Relaxed structures from a DFT study of the reaction PH3(g) → PH2* + H* (dissociative adsorption; PH2 goes to the Si atom and H to the C atom) at an atom of a step's edge and a top atom bonded to it (bare Si and bare C) on otherwise H-covered 4H-SiC(000-1) with bilayer steps

They can include metastable forms and reference structures, such as a clean host or a free molecule. Learned potentials proposed many of the starting structures, and made any amorphous part.

A slab (C80H73PSi80), relaxed in r2SCAN+rVV10 with the first 96 atoms held:
234
Lattice="12.2996 0 0 0 21.3035 0 0 0 22.5" pbc="T T F"
H 0 0 6
H 3.075 0 6
H 6.15 0 6
H 9.225 0 6
H 1.537 2.663 6
H 4.612 2.663 6
H 7.687 2.663 6
H 10.762 2.663 6
H 0 5.326 6
H 3.075 5.326 6
H 6.15 5.326 6
H 9.225 5.326 6
H 1.537 7.989 6
H 4.612 7.989 6
H 7.687 7.989 6
H 10.762 7.989 6
H 0 10.652 6
H 3.075 10.652 6
H 6.15 10.652 6
H 9.225 10.652 6
H 1.537 13.315 6
H 4.612 13.315 6
H 7.687 13.315 6
H 10.762 13.315 6
H 0 15.978 6
H 3.075 15.978 6
H 6.15 15.978 6
H 9.225 15.978 6
H 1.537 18.641 6
H 4.612 18.641 6
H 7.687 18.641 6
H 10.762 18.641 6
Si 0 0 7.49
Si 3.075 0 7.49
Si 6.15 0 7.49
Si 9.225 0 7.49
Si 1.537 2.663 7.49
Si 4.612 2.663 7.49
Si 7.687 2.663 7.49
Si 10.762 2.663 7.49
Si 0 5.326 7.49
Si 3.075 5.326 7.49
Si 6.15 5.326 7.49
Si 9.225 5.326 7.49
Si 1.537 7.989 7.49
Si 4.612 7.989 7.49
Si 7.687 7.989 7.49
Si 10.762 7.989 7.49
Si 0 10.652 7.49
Si 3.075 10.652 7.49
Si 6.15 10.652 7.49
Si 9.225 10.652 7.49
Si 1.537 13.315 7.49
Si 4.612 13.315 7.49
Si 7.687 13.315 7.49
Si 10.762 13.315 7.49
Si 0 15.978 7.49
Si 3.075 15.978 7.49
Si 6.15 15.978 7.49
Si 9.225 15.978 7.49
Si 1.537 18.641 7.49
Si 4.612 18.641 7.49
Si 7.687 18.641 7.49
Si 10.762 18.641 7.49
C 0 1.775 8.117
C 3.075 1.775 8.117
C 6.15 1.775 8.117
C 9.225 1.775 8.117
C 1.537 4.438 8.117
C 4.612 4.438 8.117
C 7.687 4.438 8.117
C 10.762 4.438 8.117
C 0 7.101 8.117
C 3.075 7.101 8.117
C 6.15 7.101 8.117
C 9.225 7.101 8.117
C 1.537 9.764 8.117
C 4.612 9.764 8.117
C 7.687 9.764 8.117
C 10.762 9.764 8.117
C 0 12.427 8.117
C 3.075 12.427 8.117
C 6.15 12.427 8.117
C 9.225 12.427 8.117
C 1.537 15.09 8.117
C 4.612 15.09 8.117
C 7.687 15.09 8.117
C 10.762 15.09 8.117
C 0 17.753 8.117
C 3.075 17.753 8.117
C 6.15 17.753 8.117
C 9.225 17.753 8.117
C 1.537 20.416 8.117
C 4.612 20.416 8.117
C 7.687 20.416 8.117
C 10.762 20.416 8.117
Si 0 1.778 10.002
Si 3.074 1.778 10.002
Si 6.15 1.776 10.001
Si 9.226 1.776 10.002
Si 1.537 4.443 9.998
Si 4.61 4.439 9.996
Si 7.69 4.436 9.995
Si 10.764 4.441 9.998
Si 0.002 7.106 10
Si 3.067 7.116 10
Si 6.153 7.103 9.998
Si 9.231 7.105 9.995
Si 1.539 9.761 10.001
Si 4.597 9.768 10.012
Si 7.695 9.762 9.996
Si 10.767 9.762 10
Si 0.003 12.422 9.999
Si 3.08 12.421 10.004
Si 6.138 12.422 10.002
Si 9.225 12.424 9.997
Si 1.539 15.087 10.009
Si 4.611 15.087 10.009
Si 7.685 15.088 10.008
Si 10.763 15.088 10.008
Si 0 17.745 10.014
Si 3.075 17.745 10.014
Si 6.149 17.745 10.014
Si 9.224 17.745 10.014
Si 1.537 20.421 9.986
Si 4.612 20.42 9.986
Si 7.687 20.42 9.986
Si 10.762 20.42 9.986
C 1.537 0.889 10.59
C 4.612 0.889 10.59
C 7.687 0.889 10.59
C 10.762 0.888 10.59
C 0 3.554 10.591
C 3.075 3.554 10.591
C 6.15 3.555 10.591
C 9.226 3.553 10.591
C 1.537 6.215 10.582
C 4.611 6.217 10.58
C 7.693 6.213 10.576
C 10.763 6.215 10.582
C 3.064 8.872 10.629
C 6.162 8.863 10.634
C 9.227 8.872 10.631
C 12.298 8.873 10.632
C 1.537 11.534 10.63
C 4.611 11.54 10.642
C 7.686 11.535 10.626
C 10.762 11.533 10.63
C -0.001 14.195 10.628
C 3.074 14.196 10.629
C 6.149 14.196 10.628
C 9.224 14.195 10.628
C 0 19.537 10.567
C 3.075 19.537 10.567
C 6.15 19.537 10.567
C 9.225 19.537 10.567
C 1.537 16.866 10.664
C 4.612 16.867 10.664
C 7.687 16.867 10.663
C 10.762 16.867 10.664
H 1.537 0.882 11.692
H 4.612 0.881 11.692
H 7.687 0.881 11.692
H 10.763 0.882 11.692
H 6.149 3.549 11.693
H 0 3.558 11.693
H 3.073 3.556 11.693
H 9.227 3.555 11.693
H 1.537 6.206 11.682
H 4.572 6.191 11.68
H 7.727 6.196 11.673
H 10.765 6.203 11.682
H 0 19.583 11.661
H 3.075 19.582 11.661
H 6.15 19.582 11.661
H 9.225 19.583 11.661
Si 0.008 8.869 12.514
Si 3.109 8.905 12.536
Si 9.222 8.879 12.506
Si 6.089 9.06 12.486
Si 1.54 11.516 12.523
Si 7.686 11.542 12.512
Si 10.764 11.517 12.519
Si 0 14.172 12.517
Si 3.076 14.166 12.518
Si 6.145 14.169 12.517
Si 9.225 14.177 12.516
Si 4.605 11.472 12.575
Si 1.538 16.84 12.565
Si 4.611 16.841 12.565
Si 7.686 16.842 12.564
Si 10.762 16.844 12.564
H 3.049 7.474 13.003
H 9.185 7.474 13.046
H 12.296 7.465 13.037
C 1.536 9.739 13.12
C 10.759 9.731 13.121
C 7.688 9.75 13.115
C 3.07 12.398 13.124
C 6.149 12.399 13.12
C 9.228 12.401 13.116
C 12.297 12.398 13.116
C 1.537 15.049 13.114
C 7.685 15.049 13.113
C 4.61 15.05 13.115
C 10.762 15.052 13.115
C 4.6 9.732 13.158
C 0 17.601 13.313
C 3.074 17.6 13.314
C 6.149 17.6 13.313
C 9.224 17.601 13.313
H 0.002 18.692 13.302
H 3.073 18.691 13.302
H 6.149 18.691 13.302
H 9.223 18.691 13.302
H 6.639 5.774 13.651
P 6.048 7.052 13.803
H 4.741 6.69 14.167
H 1.548 9.749 14.219
H 10.762 9.738 14.22
H 7.662 9.786 14.212
H 0 12.405 14.217
H 3.057 12.4 14.224
H 6.167 12.404 14.221
H 9.222 12.408 14.216
H 1.537 15.036 14.215
H 4.611 15.036 14.216
H 7.685 15.037 14.214
H 10.762 15.04 14.215
H 0 17.299 14.369
H 3.074 17.299 14.37
H 6.149 17.299 14.369
H 9.224 17.299 14.369
H 6.588 7.418 15.048

A slab (C80H73PSi80), relaxed in r2SCAN+rVV10 with the first 96 atoms held:
234
Lattice="12.2996 0 0 0 21.3035 0 0 0 22.5" pbc="T T F"
H 0 0 6
H 3.075 0 6
H 6.15 0 6
H 9.225 0 6
H 1.537 2.663 6
H 4.612 2.663 6
H 7.687 2.663 6
H 10.762 2.663 6
H 0 5.326 6
H 3.075 5.326 6
H 6.15 5.326 6
H 9.225 5.326 6
H 1.537 7.989 6
H 4.612 7.989 6
H 7.687 7.989 6
H 10.762 7.989 6
H 0 10.652 6
H 3.075 10.652 6
H 6.15 10.652 6
H 9.225 10.652 6
H 1.537 13.315 6
H 4.612 13.315 6
H 7.687 13.315 6
H 10.762 13.315 6
H 0 15.978 6
H 3.075 15.978 6
H 6.15 15.978 6
H 9.225 15.978 6
H 1.537 18.641 6
H 4.612 18.641 6
H 7.687 18.641 6
H 10.762 18.641 6
Si 0 0 7.49
Si 3.075 0 7.49
Si 6.15 0 7.49
Si 9.225 0 7.49
Si 1.537 2.663 7.49
Si 4.612 2.663 7.49
Si 7.687 2.663 7.49
Si 10.762 2.663 7.49
Si 0 5.326 7.49
Si 3.075 5.326 7.49
Si 6.15 5.326 7.49
Si 9.225 5.326 7.49
Si 1.537 7.989 7.49
Si 4.612 7.989 7.49
Si 7.687 7.989 7.49
Si 10.762 7.989 7.49
Si 0 10.652 7.49
Si 3.075 10.652 7.49
Si 6.15 10.652 7.49
Si 9.225 10.652 7.49
Si 1.537 13.315 7.49
Si 4.612 13.315 7.49
Si 7.687 13.315 7.49
Si 10.762 13.315 7.49
Si 0 15.978 7.49
Si 3.075 15.978 7.49
Si 6.15 15.978 7.49
Si 9.225 15.978 7.49
Si 1.537 18.641 7.49
Si 4.612 18.641 7.49
Si 7.687 18.641 7.49
Si 10.762 18.641 7.49
C 0 1.775 8.117
C 3.075 1.775 8.117
C 6.15 1.775 8.117
C 9.225 1.775 8.117
C 1.537 4.438 8.117
C 4.612 4.438 8.117
C 7.687 4.438 8.117
C 10.762 4.438 8.117
C 0 7.101 8.117
C 3.075 7.101 8.117
C 6.15 7.101 8.117
C 9.225 7.101 8.117
C 1.537 9.764 8.117
C 4.612 9.764 8.117
C 7.687 9.764 8.117
C 10.762 9.764 8.117
C 0 12.427 8.117
C 3.075 12.427 8.117
C 6.15 12.427 8.117
C 9.225 12.427 8.117
C 1.537 15.09 8.117
C 4.612 15.09 8.117
C 7.687 15.09 8.117
C 10.762 15.09 8.117
C 0 17.753 8.117
C 3.075 17.753 8.117
C 6.15 17.753 8.117
C 9.225 17.753 8.117
C 1.537 20.416 8.117
C 4.612 20.416 8.117
C 7.687 20.416 8.117
C 10.762 20.416 8.117
Si 0 1.778 10.002
Si 3.074 1.778 10.002
Si 6.15 1.776 10.001
Si 9.226 1.776 10.002
Si 1.537 4.443 9.998
Si 4.61 4.439 9.996
Si 7.69 4.436 9.995
Si 10.764 4.441 9.998
Si 0.002 7.106 10
Si 3.067 7.116 10
Si 6.153 7.103 9.999
Si 9.231 7.105 9.994
Si 1.539 9.761 10.001
Si 4.597 9.769 10.012
Si 7.696 9.762 9.996
Si 10.767 9.762 10
Si 0.003 12.422 9.999
Si 3.08 12.421 10.004
Si 6.138 12.422 10.002
Si 9.225 12.424 9.997
Si 1.539 15.087 10.009
Si 4.611 15.087 10.009
Si 7.685 15.088 10.008
Si 10.763 15.088 10.008
Si 0 17.745 10.014
Si 3.075 17.745 10.014
Si 6.149 17.745 10.014
Si 9.224 17.745 10.014
Si 1.537 20.421 9.986
Si 4.612 20.42 9.986
Si 7.687 20.42 9.986
Si 10.762 20.42 9.986
C 1.537 0.889 10.591
C 4.612 0.889 10.591
C 7.687 0.889 10.591
C 10.763 0.888 10.591
C 0 3.554 10.591
C 3.075 3.554 10.592
C 6.15 3.555 10.591
C 9.226 3.553 10.591
C 1.537 6.215 10.582
C 4.611 6.217 10.581
C 7.693 6.213 10.576
C 10.763 6.215 10.582
C 3.064 8.872 10.629
C 6.162 8.863 10.635
C 9.227 8.872 10.631
C 12.298 8.873 10.632
C 1.537 11.534 10.63
C 4.611 11.541 10.642
C 7.686 11.535 10.626
C 10.762 11.533 10.63
C -0.001 14.195 10.628
C 3.074 14.196 10.629
C 6.149 14.196 10.628
C 9.224 14.195 10.628
C 0 19.537 10.567
C 3.075 19.537 10.567
C 6.15 19.537 10.567
C 9.225 19.537 10.567
C 1.537 16.867 10.664
C 4.612 16.867 10.664
C 7.687 16.867 10.664
C 10.762 16.867 10.664
H 1.537 0.882 11.692
H 4.612 0.881 11.692
H 7.687 0.881 11.692
H 10.763 0.882 11.692
H 6.15 3.549 11.693
H 0 3.558 11.693
H 3.073 3.556 11.693
H 9.228 3.555 11.693
H 1.537 6.207 11.682
H 4.572 6.193 11.68
H 7.727 6.196 11.673
H 10.765 6.203 11.682
H 0 19.583 11.661
H 3.075 19.582 11.661
H 6.15 19.582 11.661
H 9.225 19.583 11.661
Si 0.008 8.869 12.514
Si 3.109 8.905 12.536
Si 9.222 8.879 12.506
Si 6.089 9.06 12.486
Si 1.54 11.516 12.523
Si 7.686 11.542 12.512
Si 10.764 11.517 12.519
Si 0 14.172 12.517
Si 3.076 14.166 12.518
Si 6.145 14.169 12.517
Si 9.225 14.178 12.516
Si 4.605 11.472 12.575
Si 1.538 16.84 12.565
Si 4.611 16.841 12.565
Si 7.686 16.842 12.565
Si 10.762 16.844 12.564
H 3.049 7.474 13.004
H 9.185 7.475 13.047
H 12.297 7.465 13.037
C 1.536 9.739 13.12
C 10.759 9.731 13.121
C 7.688 9.751 13.114
C 3.07 12.398 13.124
C 6.15 12.4 13.12
C 9.228 12.401 13.116
C 12.298 12.397 13.116
C 1.538 15.048 13.114
C 7.685 15.049 13.113
C 4.611 15.05 13.115
C 10.762 15.052 13.115
C 4.6 9.732 13.158
C 0 17.601 13.313
C 3.074 17.601 13.313
C 6.149 17.601 13.313
C 9.224 17.601 13.313
H 0.002 18.692 13.302
H 3.073 18.691 13.302
H 6.149 18.691 13.302
H 9.223 18.692 13.302
H 6.656 5.774 13.655
P 6.054 7.047 13.803
H 4.748 6.676 14.164
H 1.548 9.749 14.219
H 10.76 9.738 14.221
H 7.662 9.787 14.212
H 0 12.405 14.217
H 3.057 12.4 14.224
H 6.167 12.404 14.221
H 9.222 12.408 14.216
H 1.538 15.036 14.215
H 4.611 15.036 14.216
H 7.686 15.037 14.214
H 10.762 15.04 14.215
H 0 17.299 14.369
H 3.074 17.299 14.37
H 6.149 17.299 14.369
H 9.224 17.3 14.369
H 6.585 7.418 15.051

A slab (C80H73PSi80), relaxed in r2SCAN+rVV10 with the first 96 atoms held:
234
Lattice="12.2996 0 0 0 21.3035 0 0 0 22.5" pbc="T T F"
H 0 0 6
H 3.075 0 6
H 6.15 0 6
H 9.225 0 6
H 1.537 2.663 6
H 4.612 2.663 6
H 7.687 2.663 6
H 10.762 2.663 6
H 0 5.326 6
H 3.075 5.326 6
H 6.15 5.326 6
H 9.225 5.326 6
H 1.537 7.989 6
H 4.612 7.989 6
H 7.687 7.989 6
H 10.762 7.989 6
H 0 10.652 6
H 3.075 10.652 6
H 6.15 10.652 6
H 9.225 10.652 6
H 1.537 13.315 6
H 4.612 13.315 6
H 7.687 13.315 6
H 10.762 13.315 6
H 0 15.978 6
H 3.075 15.978 6
H 6.15 15.978 6
H 9.225 15.978 6
H 1.537 18.641 6
H 4.612 18.641 6
H 7.687 18.641 6
H 10.762 18.641 6
Si 0 0 7.49
Si 3.075 0 7.49
Si 6.15 0 7.49
Si 9.225 0 7.49
Si 1.537 2.663 7.49
Si 4.612 2.663 7.49
Si 7.687 2.663 7.49
Si 10.762 2.663 7.49
Si 0 5.326 7.49
Si 3.075 5.326 7.49
Si 6.15 5.326 7.49
Si 9.225 5.326 7.49
Si 1.537 7.989 7.49
Si 4.612 7.989 7.49
Si 7.687 7.989 7.49
Si 10.762 7.989 7.49
Si 0 10.652 7.49
Si 3.075 10.652 7.49
Si 6.15 10.652 7.49
Si 9.225 10.652 7.49
Si 1.537 13.315 7.49
Si 4.612 13.315 7.49
Si 7.687 13.315 7.49
Si 10.762 13.315 7.49
Si 0 15.978 7.49
Si 3.075 15.978 7.49
Si 6.15 15.978 7.49
Si 9.225 15.978 7.49
Si 1.537 18.641 7.49
Si 4.612 18.641 7.49
Si 7.687 18.641 7.49
Si 10.762 18.641 7.49
C 0 1.775 8.117
C 3.075 1.775 8.117
C 6.15 1.775 8.117
C 9.225 1.775 8.117
C 1.537 4.438 8.117
C 4.612 4.438 8.117
C 7.687 4.438 8.117
C 10.762 4.438 8.117
C 0 7.101 8.117
C 3.075 7.101 8.117
C 6.15 7.101 8.117
C 9.225 7.101 8.117
C 1.537 9.764 8.117
C 4.612 9.764 8.117
C 7.687 9.764 8.117
C 10.762 9.764 8.117
C 0 12.427 8.117
C 3.075 12.427 8.117
C 6.15 12.427 8.117
C 9.225 12.427 8.117
C 1.537 15.09 8.117
C 4.612 15.09 8.117
C 7.687 15.09 8.117
C 10.762 15.09 8.117
C 0 17.753 8.117
C 3.075 17.753 8.117
C 6.15 17.753 8.117
C 9.225 17.753 8.117
C 1.537 20.416 8.117
C 4.612 20.416 8.117
C 7.687 20.416 8.117
C 10.762 20.416 8.117
Si 0 1.778 10.002
Si 3.075 1.779 10.002
Si 6.15 1.777 10.001
Si 9.225 1.778 10.002
Si 1.537 4.442 9.999
Si 4.611 4.442 9.999
Si 7.688 4.438 9.999
Si 10.763 4.44 9.998
Si 0.002 7.104 10
Si 3.07 7.11 10
Si 6.151 7.095 9.998
Si 9.228 7.101 9.998
Si 1.537 9.759 10
Si 4.586 9.771 10.004
Si 7.707 9.763 9.991
Si 10.769 9.761 9.999
Si 0.004 12.422 9.999
Si 3.078 12.422 10.003
Si 6.139 12.422 10.001
Si 9.229 12.424 9.997
Si 1.539 15.088 10.009
Si 4.612 15.088 10.009
Si 7.686 15.088 10.008
Si 10.764 15.088 10.008
Si 0.001 17.746 10.015
Si 3.075 17.745 10.015
Si 6.15 17.745 10.014
Si 9.225 17.746 10.014
Si 1.538 20.422 9.986
Si 4.612 20.421 9.986
Si 7.687 20.421 9.986
Si 10.762 20.421 9.986
C 1.538 0.889 10.59
C 4.612 0.889 10.59
C 7.687 0.889 10.59
C 10.762 0.888 10.59
C 0 3.554 10.591
C 3.075 3.555 10.592
C 6.149 3.554 10.591
C 9.225 3.554 10.592
C 1.537 6.214 10.583
C 4.612 6.22 10.584
C 7.688 6.216 10.584
C 10.763 6.215 10.583
C -0.001 8.872 10.631
C 3.063 8.871 10.624
C 6.159 8.869 10.626
C 9.229 8.872 10.63
C 1.538 11.532 10.63
C 4.609 11.542 10.643
C 7.688 11.533 10.628
C 10.763 11.532 10.629
C 0 14.194 10.628
C 3.075 14.195 10.63
C 6.15 14.195 10.628
C 9.226 14.194 10.629
C 0 19.536 10.567
C 3.075 19.536 10.567
C 6.15 19.536 10.567
C 9.225 19.536 10.567
C 1.538 16.866 10.664
C 4.613 16.866 10.664
C 7.688 16.866 10.664
C 10.763 16.866 10.664
H 1.538 0.883 11.692
H 4.613 0.883 11.692
H 7.687 0.883 11.692
H 10.762 0.883 11.692
H 0 3.558 11.693
H 3.074 3.559 11.693
H 6.15 3.551 11.692
H 9.226 3.557 11.693
H 1.539 6.203 11.682
H 4.609 6.21 11.685
H 7.69 6.201 11.684
H 10.764 6.199 11.682
H 0 19.583 11.661
H 3.075 19.583 11.661
H 6.15 19.583 11.661
H 9.225 19.583 11.661
Si 6.087 9.18 12.432
Si 0.011 8.866 12.514
Si 3.108 8.89 12.527
Si 9.234 8.865 12.505
Si 1.541 11.509 12.522
Si 7.695 11.544 12.513
Si 10.77 11.513 12.519
Si 0.003 14.169 12.517
Si 3.078 14.163 12.518
Si 6.148 14.168 12.516
Si 9.227 14.176 12.516
Si 4.608 11.477 12.574
Si 1.54 16.837 12.565
Si 4.613 16.838 12.565
Si 7.688 16.84 12.565
Si 10.764 16.841 12.565
H 3.063 7.47 13.009
H 9.223 7.466 13.036
H 12.296 7.462 13.034
C 1.542 9.733 13.117
C 7.689 9.726 13.121
C 10.763 9.732 13.12
C 0.002 12.395 13.116
C 3.071 12.391 13.126
C 6.155 12.395 13.122
C 9.235 12.396 13.119
C 1.54 15.044 13.115
C 4.613 15.045 13.115
C 7.688 15.046 13.114
C 10.765 15.048 13.115
C 4.602 9.72 13.157
C 0.002 17.596 13.314
C 3.076 17.596 13.314
C 6.15 17.596 13.314
C 9.225 17.597 13.314
H 0.004 18.687 13.304
H 3.076 18.687 13.303
H 6.15 18.687 13.303
H 9.225 18.688 13.304
H 6.15 5.172 13.628
H 6.9 7.077 13.867
H 4.869 6.721 14.105
H 1.556 9.739 14.216
H 10.764 9.734 14.219
H 7.632 9.757 14.215
H 0.003 12.401 14.217
H 3.059 12.393 14.226
H 6.17 12.402 14.222
H 9.229 12.404 14.219
H 1.54 15.032 14.216
H 4.614 15.032 14.216
H 7.687 15.034 14.215
H 10.764 15.036 14.216
H 0.001 17.295 14.37
H 3.076 17.295 14.371
H 6.151 17.294 14.37
H 9.225 17.295 14.37
P 6.08 6.189 14.619
